Relaxed structures: Pnma MgB4(101) on F-43m InP(110)

2 cells of MgB4(101) on 3 of InP(110), with [010] along [1-10]; the film is strained by −4.0% and −4.9% in the plane and +1.1% along its normal. The learned potential PET-MAD placed the film on the substrate, for up to three pairs of terminations. DFT then relaxed up to 6 Å on each side of the interface, with the rest of the substrate held and the rest of the film rigid, and the same atoms of each slab alone.

The interface (160 B, 33 In, 40 Mg and 33 P atoms), relaxed in r2SCAN+rVV10:
266
Lattice="4.162 0 0 0 17.658 0 0 0 57.6" pbc="T T F"
P 2.079 4.235 6.68
P 2.079 10.121 6.68
P 2.079 16.007 6.68
In 4.16 5.468 7.341
In 4.16 11.354 7.341
In 4.16 17.24 7.341
In 2.084 2.93 8.9
In 2.084 8.816 8.9
In 2.084 14.702 8.9
P 0.002 1.466 9
P 0.002 7.352 9
P 0.002 13.238 9
P 2.082 4.383 11.034
P 2.082 10.269 11.034
P 2.082 16.155 11.034
In 0.002 5.865 11.094
In 0.002 11.752 11.094
In 0.002 17.637 11.094
P 0 1.472 13.14
In 2.081 2.943 13.14
P 0 7.357 13.14
In 2.081 8.829 13.14
P 0 13.243 13.14
In 2.081 14.715 13.14
In 0 0 15.221
P 2.081 4.415 15.221
In 0 5.886 15.221
P 2.081 10.3 15.221
In 0 11.772 15.221
P 2.081 16.186 15.221
P 0 1.472 17.302
In 2.081 2.943 17.302
P 0 7.357 17.302
In 2.081 8.829 17.302
P 0 13.243 17.302
In 2.081 14.715 17.302
In 0 0 19.383
P 2.081 4.415 19.383
In 0 5.886 19.383
P 2.081 10.3 19.383
In 0 11.772 19.383
P 2.081 16.186 19.383
P 0 1.472 21.464
In 2.081 2.943 21.464
P 0 7.357 21.464
In 2.081 8.829 21.464
P 0 13.243 21.464
In 2.081 14.715 21.464
In 0.006 0.01 23.535
In 4.083 11.715 23.526
P 2.066 16.208 23.485
P 2.077 4.5 23.581
In 4.128 5.982 23.624
P 1.995 10.254 23.552
P 0.348 1.617 25.507
In 1.96 14.621 25.467
In 2.442 3.011 25.633
In 1.738 8.749 25.594
P 4.014 13.146 25.609
P 3.845 7.249 25.855
P 2.739 16.216 27.17
In 0.688 0.003 27.397
P 1.143 10.274 27.658
In 3.219 11.893 27.736
In 1.027 5.826 27.897
P 3.167 4.008 28.344
B 0.869 0.641 29.534
Mg 2.974 7.526 29.504
B 0.98 9.66 29.5
Mg 0.986 2.814 29.56
Mg 2.971 16.197 29.571
Mg 1.041 11.813 29.879
B 2.986 4.297 30.375
B 2.171 0.61 30.51
B 3.762 0.6 30.528
B 0.911 6.699 30.522
B 2.239 9.515 30.507
B 3.84 9.53 30.469
B 3.053 13.015 30.491
B 0.932 15.49 30.71
B 0.95 8.373 30.8
B 0.897 17.158 30.925
B 2.18 5.745 30.964
B 3.786 5.755 30.961
B 2.215 14.512 30.981
B 3.828 14.51 30.983
B 0.104 4.146 31.538
B 1.704 4.148 31.536
B 0.148 12.957 31.685
B 1.756 12.965 31.691
B 2.972 1.502 31.825
B 2.985 3.179 31.87
B 3.034 10.325 31.853
B 3.032 11.983 31.979
B 0.084 0.395 32.231
B 1.694 0.403 32.232
B 0.904 5.624 32.155
B 0.147 9.205 32.177
B 1.756 9.2 32.184
B 0.936 14.442 32.214
Mg 3.001 7.043 32.722
Mg 2.994 15.901 32.669
Mg 0.9 2.423 32.987
Mg 0.941 11.206 33.062
B 2.973 0.433 33.286
B 3.028 9.232 33.261
B 0.916 6.181 33.833
B 0.922 15.017 33.85
Mg 2.989 4.245 33.965
Mg 3.014 13.098 33.981
Mg 0.927 8.422 34.337
Mg 0.906 17.263 34.344
B 2.999 1.033 34.882
B 2.195 6.242 34.908
B 3.803 6.239 34.907
B 2.999 9.862 34.882
B 2.195 15.071 34.908
B 3.803 15.068 34.907
B 0.92 3.473 35.163
B 0.92 12.302 35.163
B 0.919 5.121 35.328
B 0.919 13.95 35.328
B 2.199 2.509 35.434
B 3.802 2.509 35.431
B 2.199 11.338 35.434
B 3.802 11.338 35.431
B 0.118 0.951 36.095
B 1.72 0.951 36.097
B 0.118 9.78 36.095
B 1.72 9.78 36.097
B 2.999 7.167 36.209
B 2.999 15.996 36.209
B 3 8.816 36.367
B 3 17.645 36.367
B 0.116 6.043 36.632
B 1.724 6.043 36.63
B 0.116 14.872 36.632
B 1.724 14.872 36.63
B 0.918 2.427 36.65
B 0.918 11.256 36.65
Mg 3.003 3.926 37.144
Mg 3.003 12.756 37.144
Mg 0.922 8.051 37.565
Mg 0.922 16.88 37.565
B 3.001 6.143 37.69
B 3.001 14.972 37.69
B 0.919 3.024 38.288
B 0.919 11.853 38.288
Mg 3.001 1.119 38.406
Mg 3.001 9.948 38.406
Mg 0.919 5.242 38.823
Mg 0.919 14.071 38.823
B 3.803 3.118 39.349
B 2.999 6.741 39.325
B 3.803 11.947 39.349
B 2.999 15.57 39.325
B 2.195 3.121 39.35
B 2.195 11.95 39.35
B 0.92 0.352 39.605
B 0.92 9.181 39.605
B 0.919 2 39.771
B 0.919 10.829 39.771
B 2.199 8.216 39.877
B 3.802 8.216 39.874
B 2.199 17.045 39.877
B 3.802 17.045 39.874
B 0.118 6.658 40.537
B 1.72 6.658 40.539
B 0.118 15.487 40.537
B 1.72 15.487 40.539
B 2.999 4.046 40.651
B 2.999 12.875 40.651
B 3 5.694 40.81
B 3 14.523 40.81
B 0.116 2.921 41.074
B 1.724 2.921 41.072
B 0.918 8.134 41.093
B 0.116 11.75 41.074
B 1.724 11.75 41.072
B 0.918 16.963 41.093
Mg 3.003 0.805 41.587
Mg 3.003 9.634 41.587
Mg 0.922 4.93 42.008
Mg 0.922 13.759 42.008
B 3.001 3.022 42.133
B 3.001 11.851 42.133
B 0.919 8.731 42.731
B 0.919 17.56 42.731
Mg 3.001 6.827 42.848
Mg 3.001 15.656 42.848
Mg 0.919 2.12 43.266
Mg 0.919 10.949 43.266
B 2.195 -0.001 43.793
B 2.999 3.619 43.767
B 2.195 8.829 43.793
B 3.803 8.825 43.792
B 2.999 12.448 43.767
B 3.803 17.654 43.792
B 0.92 6.059 44.048
B 0.92 14.889 44.048
B 0.919 7.707 44.213
B 0.919 16.536 44.213
B 2.199 5.095 44.319
B 3.802 5.095 44.316
B 2.199 13.924 44.319
B 3.802 13.924 44.316
B 0.118 3.537 44.98
B 1.72 3.537 44.982
B 0.118 12.366 44.98
B 1.72 12.366 44.982
B 2.999 0.924 45.094
B 2.999 9.753 45.094
B 3 2.573 45.252
B 3 11.402 45.252
B 0.918 5.013 45.535
B 0.116 8.629 45.517
B 1.724 8.629 45.514
B 0.918 13.842 45.535
B 0.116 17.458 45.517
B 1.724 17.458 45.514
Mg 3.003 6.513 46.029
Mg 3.003 15.342 46.029
Mg 0.924 1.792 46.498
Mg 0.924 10.621 46.498
B 3.001 8.742 46.597
B 3.001 17.571 46.597
B 0.92 5.639 47.124
B 0.92 14.468 47.124
Mg 3.003 3.682 47.333
Mg 3.003 12.511 47.333
Mg 0.92 7.847 47.777
Mg 0.92 16.676 47.777
B 2.198 5.707 48.161
B 3.803 5.707 48.162
B 2.198 14.536 48.161
B 3.803 14.537 48.162
B 2.998 0.501 48.263
B 2.998 9.33 48.263
B 0.919 2.936 48.528
B 0.919 11.765 48.528
B 0.92 4.597 48.592
B 0.92 13.426 48.592
B 2.197 1.971 48.835
B 3.804 1.969 48.834
B 2.197 10.8 48.835
B 3.804 10.798 48.834
B 3 6.59 49.456
B 3 15.419 49.456
B 0.11 0.396 49.569
B 1.725 0.396 49.564
B 0.11 9.225 49.569
B 1.725 9.225 49.564
B 2.998 8.227 49.757
B 2.998 17.056 49.757
B 0.11 5.448 49.921
B 1.732 5.447 49.921
B 0.11 14.277 49.921
B 1.732 14.276 49.921
B 0.919 1.915 50.049
B 0.919 10.744 50.049
Mg 3.01 3.248 50.744
Mg 3.01 12.077 50.744
B 3.002 5.546 50.94
B 3.002 14.375 50.94
Mg 0.918 7.33 50.954
Mg 0.918 16.159 50.954

The strained slab of Pnma MgB4(101) alone (160 B and 40 Mg atoms), relaxed in r2SCAN+rVV10:
200
Lattice="4.162 0 0 0 17.658 0 0 0 34.56" pbc="T T F"
Mg 0.878 3.289 6.606
Mg 0.878 12.118 6.606
B 0.879 0.968 6.745
Mg 2.96 7.436 6.706
B 0.879 9.797 6.745
Mg 2.96 16.265 6.706
B 2.96 4.224 7.503
B 2.96 13.053 7.503
B 2.176 0.663 7.587
B 3.743 0.663 7.587
B 2.176 9.492 7.587
B 3.743 9.492 7.587
B 0.879 6.732 7.655
B 0.879 15.561 7.655
B 2.156 5.745 8.022
B 3.764 5.745 8.022
B 0.879 8.415 7.973
B 2.156 14.574 8.022
B 3.764 14.574 8.022
B 0.879 17.244 7.973
B 0.074 4.194 8.702
B 1.683 4.194 8.702
B 0.074 13.023 8.702
B 1.683 13.023 8.702
B 2.959 1.555 8.894
B 2.959 10.384 8.894
B 2.959 3.227 9.028
B 2.959 12.057 9.028
B 0.879 5.705 9.24
B 0.879 14.534 9.24
B 0.074 0.417 9.319
B 1.683 0.418 9.319
B 0.074 9.246 9.319
B 1.683 9.247 9.319
Mg 2.96 7.065 9.805
Mg 2.96 15.894 9.805
Mg 0.878 2.474 10.099
Mg 0.878 11.303 10.099
B 2.959 0.455 10.363
B 2.959 9.284 10.363
B 0.878 6.255 10.92
B 0.878 15.084 10.92
Mg 2.958 4.305 11.071
Mg 2.959 13.134 11.071
Mg 0.878 8.472 11.462
Mg 0.878 17.301 11.462
B 2.96 1.094 11.966
B 2.155 6.303 11.992
B 3.763 6.3 11.991
B 2.96 9.923 11.966
B 2.155 15.132 11.992
B 3.763 15.129 11.991
B 0.88 3.534 12.247
B 0.88 12.363 12.247
B 0.879 5.181 12.412
B 0.879 14.011 12.412
B 2.159 2.569 12.518
B 3.763 2.569 12.515
B 2.159 11.398 12.518
B 3.763 11.398 12.515
B 0.078 1.011 13.179
B 1.68 1.011 13.181
B 0.078 9.84 13.179
B 1.68 9.84 13.181
B 2.96 7.228 13.293
B 2.96 16.057 13.293
B 2.961 0.047 13.451
B 2.961 8.876 13.451
B 0.878 2.487 13.734
B 0.076 6.103 13.716
B 1.685 6.103 13.713
B 0.878 11.316 13.734
B 0.076 14.932 13.716
B 1.685 14.932 13.713
Mg 2.963 3.987 14.228
Mg 2.963 12.816 14.228
Mg 0.882 8.112 14.649
Mg 0.882 16.941 14.649
B 2.961 6.204 14.774
B 2.961 15.033 14.774
B 0.879 3.084 15.372
B 0.879 11.913 15.372
Mg 2.962 1.179 15.49
Mg 2.962 10.008 15.49
Mg 0.88 5.302 15.907
Mg 0.88 14.131 15.907
B 2.155 3.181 16.434
B 3.763 3.178 16.433
B 2.96 6.801 16.409
B 2.155 12.01 16.434
B 3.763 12.007 16.433
B 2.96 15.63 16.409
B 0.88 0.412 16.689
B 0.88 9.242 16.689
B 0.879 2.06 16.855
B 0.879 10.889 16.855
B 2.159 8.277 16.96
B 3.763 8.277 16.958
B 2.159 17.106 16.96
B 3.763 17.106 16.958
B 0.078 6.719 17.621
B 1.68 6.719 17.623
B 0.078 15.548 17.621
B 1.68 15.548 17.623
B 2.96 4.106 17.735
B 2.96 12.935 17.735
B 2.961 5.755 17.894
B 2.961 14.584 17.894
B 0.076 2.982 18.158
B 1.685 2.982 18.156
B 0.878 8.195 18.177
B 0.076 11.811 18.158
B 1.685 11.811 18.156
B 0.878 17.024 18.177
Mg 2.963 0.866 18.671
Mg 2.963 9.695 18.671
Mg 0.882 4.99 19.092
Mg 0.882 13.819 19.092
B 2.961 3.082 19.216
B 2.961 11.911 19.216
B 0.879 8.792 19.815
B 0.879 17.621 19.815
Mg 2.962 6.887 19.932
Mg 2.962 15.716 19.932
Mg 0.88 2.181 20.349
Mg 0.88 11.01 20.349
B 2.155 0.06 20.877
B 3.763 0.057 20.876
B 2.96 3.68 20.851
B 2.155 8.889 20.877
B 3.763 8.886 20.876
B 2.96 12.509 20.851
B 0.88 6.12 21.132
B 0.88 14.949 21.132
B 0.879 7.768 21.297
B 0.879 16.597 21.297
B 2.159 5.155 21.403
B 3.763 5.155 21.4
B 2.159 13.984 21.403
B 3.763 13.984 21.4
B 0.078 3.597 22.064
B 1.68 3.597 22.066
B 0.078 12.426 22.064
B 1.68 12.426 22.066
B 2.96 0.985 22.178
B 2.96 9.814 22.178
B 2.961 2.633 22.336
B 2.961 11.463 22.336
B 0.878 5.074 22.619
B 0.076 8.689 22.601
B 1.685 8.689 22.599
B 0.878 13.902 22.619
B 0.076 17.518 22.601
B 1.685 17.518 22.599
Mg 2.963 6.573 23.113
Mg 2.963 15.402 23.113
Mg 0.884 1.853 23.582
Mg 0.884 10.682 23.582
B 2.961 8.803 23.681
B 2.961 17.631 23.681
B 0.88 5.7 24.208
B 0.88 14.529 24.208
Mg 2.964 3.742 24.417
Mg 2.964 12.571 24.417
Mg 0.881 7.908 24.861
Mg 0.881 16.737 24.861
B 2.159 5.767 25.245
B 3.764 5.768 25.246
B 2.159 14.596 25.245
B 3.764 14.597 25.246
B 2.959 0.561 25.347
B 2.959 9.39 25.347
B 0.879 2.996 25.612
B 0.879 11.825 25.612
B 0.881 4.657 25.676
B 0.881 13.486 25.676
B 2.158 2.031 25.919
B 3.765 2.029 25.918
B 2.158 10.86 25.919
B 3.765 10.858 25.918
B 2.961 6.651 26.54
B 2.961 15.48 26.54
B 1.685 0.457 26.648
B 1.685 9.286 26.648
B 0.07 0.457 26.652
B 0.07 9.286 26.652
B 2.958 8.287 26.841
B 2.958 17.117 26.841
B 0.071 5.509 27.005
B 1.692 5.508 27.005
B 0.071 14.338 27.005
B 1.692 14.337 27.005
B 0.879 1.975 27.133
B 0.879 10.804 27.133
Mg 2.97 3.308 27.828
Mg 2.97 12.137 27.828
B 2.962 5.607 28.024
Mg 0.878 7.391 28.038
B 2.962 14.436 28.024
Mg 0.878 16.22 28.038
